Relaxed structures: P63/mmc LiNbO2(0001) on Pn-3m Cu2O(111)

4 cells of LiNbO2(0001) on 1 of Cu2O(111), with [1-210] along [10-1]; the film is strained by +3.5% and +3.5% in the plane and −1.1% along its normal. The learned potential PET-MAD placed the film on the substrate, for up to three pairs of terminations. DFT then relaxed up to 6 Å on each side of the interface, with the rest of the substrate held and the rest of the film rigid, and the same atoms of each slab alone.

The interface (36 Cu, 16 Li, 16 Nb and 50 O atoms), relaxed in r2SCAN+rVV10:
118
Lattice="5.996 0 0 -2.998 5.1927 0 0 0 56" pbc="T T F"
O 2.999 1.243 6.938
Cu 1.519 0.443 7.592
Cu 4.487 0.474 7.609
Cu 2.973 2.923 7.604
Cu 0.066 2.376 7.821
O 2.997 4.707 8.094
O -0.016 3.453 9.384
Cu 3.002 4.97 9.933
Cu -1.496 2.603 10.049
Cu -0.008 5.177 9.962
Cu 1.473 2.617 10.056
O 2.985 1.713 10.569
O 0 0 11.768
Cu 0 1.731 12.38
Cu 2.998 1.731 12.38
Cu -1.499 4.327 12.38
Cu 1.499 4.327 12.38
O 0 3.462 12.991
O 2.998 1.731 14.215
Cu 1.499 0.865 14.827
Cu 4.497 0.865 14.827
Cu 0 3.462 14.827
Cu 2.998 3.462 14.827
O 0 0 15.439
O 0 3.462 16.663
Cu 0 0 17.275
Cu 2.998 0 17.275
Cu -1.499 2.596 17.275
Cu 1.499 2.596 17.275
O 2.998 1.731 17.887
O 0 0 19.111
Cu 0 1.731 19.723
Cu 2.998 1.731 19.723
Cu -1.499 4.327 19.723
Cu 1.499 4.327 19.723
O 0 3.462 20.335
O 2.998 1.731 21.559
Cu 1.499 0.865 22.171
Cu 4.497 0.865 22.171
Cu 0 3.462 22.171
Cu 2.998 3.462 22.171
O 5.993 0.002 22.784
O 0.024 3.456 23.993
Cu 4.483 2.583 24.52
Cu 3.048 0.011 24.566
Cu 1.529 2.592 24.584
Cu -2.807 5.127 24.611
O 3 1.728 25.218
O -2.541 5.03 26.434
Cu 4.004 1.447 26.82
Cu -1.056 4.038 26.905
Cu 1.847 4.248 26.938
Cu 0.417 1.617 26.987
O 0.446 3.325 27.707
Li -0.65 2.418 29.218
Li 0.713 4.769 29.204
O 3.755 1.458 30.285
O -0.756 4.062 30.311
O 0.666 1.513 30.359
O 2.16 4.105 30.358
Nb 2.194 0.632 31.544
Nb 3.689 3.223 31.544
Nb 5.205 0.62 31.593
Nb 0.711 3.215 31.611
O 0.715 1.48 32.885
O 3.691 1.495 32.856
O -0.808 4.093 32.864
O 2.215 4.08 32.885
Li 2.216 2.349 34.125
Li -0.804 2.361 34.13
Li -2.281 4.945 34.12
Li 0.694 4.959 34.13
O 2.203 0.625 35.413
O 5.201 0.625 35.413
O 0.704 3.221 35.413
O 3.702 3.221 35.413
Nb 0.705 1.491 36.717
Nb 3.703 1.491 36.717
Nb -0.794 4.087 36.717
Nb 2.204 4.087 36.717
O 2.206 0.624 38.022
O 5.204 0.624 38.022
O 0.707 3.221 38.022
O 3.705 3.221 38.022
Li -0.792 2.356 39.281
Li 2.206 2.356 39.281
Li -2.291 4.953 39.281
Li 0.707 4.953 39.281
O 0.708 1.492 40.542
O 3.706 1.492 40.542
O -0.791 4.088 40.542
O 2.207 4.088 40.542
Nb 2.206 0.627 41.845
Nb 5.204 0.627 41.845
Nb 0.707 3.223 41.845
Nb 3.705 3.223 41.845
O 0.706 1.493 43.148
O 3.704 1.493 43.148
O -0.793 4.09 43.148
O 2.205 4.09 43.148
Li -0.802 2.368 44.413
Li 2.221 2.358 44.405
Li -2.276 4.955 44.405
Li 0.697 4.964 44.413
O 5.18 0.636 45.633
O 0.683 3.233 45.633
O 2.22 0.614 45.675
O 3.719 3.21 45.675
Nb 0.69 1.5 46.922
Nb 2.189 4.096 46.922
Nb 3.72 1.48 46.995
Nb -0.777 4.076 46.995
O 5.235 0.606 48.216
O 0.738 3.202 48.216
O 2.167 0.646 48.299
O 3.666 3.243 48.299
Li 2.16 2.382 49.1
Li -2.337 4.978 49.1

The strained slab of P63/mmc LiNbO2(0001) alone (16 Li, 16 Nb and 32 O atoms), relaxed in r2SCAN+rVV10:
64
Lattice="5.996 0 0 -2.998 5.1927 0 0 0 33.6" pbc="T T F"
Li -0.758 2.347 6.923
Li 0.741 4.943 6.923
O 0.669 1.523 7.845
O 3.759 1.47 7.764
O -0.738 4.066 7.764
O 2.168 4.119 7.845
Nb 2.195 0.642 9.066
Nb 5.217 0.628 9.128
Nb 0.72 3.225 9.128
Nb 3.694 3.238 9.066
O 0.723 1.492 10.412
O 3.692 1.508 10.382
O -0.805 4.105 10.382
O 2.222 4.088 10.412
Li -0.803 2.372 11.663
Li 2.22 2.359 11.657
Li -2.276 4.955 11.657
Li 0.697 4.968 11.663
O 2.208 0.635 12.934
O 5.206 0.635 12.934
O 0.709 3.232 12.934
O 3.707 3.232 12.934
Nb 0.71 1.502 14.238
Nb 3.708 1.502 14.238
Nb -0.789 4.098 14.238
Nb 2.209 4.098 14.238
O 2.211 0.635 15.543
O 5.209 0.635 15.543
O 0.712 3.231 15.543
O 3.71 3.231 15.543
Li -0.787 2.367 16.802
Li 2.211 2.367 16.802
Li -2.286 4.963 16.802
Li 0.712 4.963 16.802
O 0.713 1.502 18.063
O 3.711 1.502 18.063
O -0.786 4.099 18.063
O 2.212 4.099 18.063
Nb 2.21 0.637 19.366
Nb 5.208 0.637 19.366
Nb 0.711 3.233 19.366
Nb 3.709 3.233 19.366
O 0.71 1.504 20.669
O 3.708 1.504 20.669
O -0.789 4.1 20.669
O 2.209 4.1 20.669
Li -0.798 2.378 21.934
Li 2.225 2.369 21.926
Li -2.272 4.965 21.926
Li 0.701 4.974 21.934
O 2.225 0.624 23.196
O 5.185 0.647 23.154
O 0.688 3.243 23.154
O 3.724 3.22 23.196
Nb 0.694 1.51 24.443
Nb 2.193 4.107 24.443
Nb 3.725 1.49 24.515
Nb -0.772 4.086 24.515
O 5.239 0.616 25.737
O 0.742 3.212 25.737
O 2.171 0.657 25.82
O 3.67 3.253 25.82
Li 2.164 2.392 26.621
Li -2.333 4.989 26.621
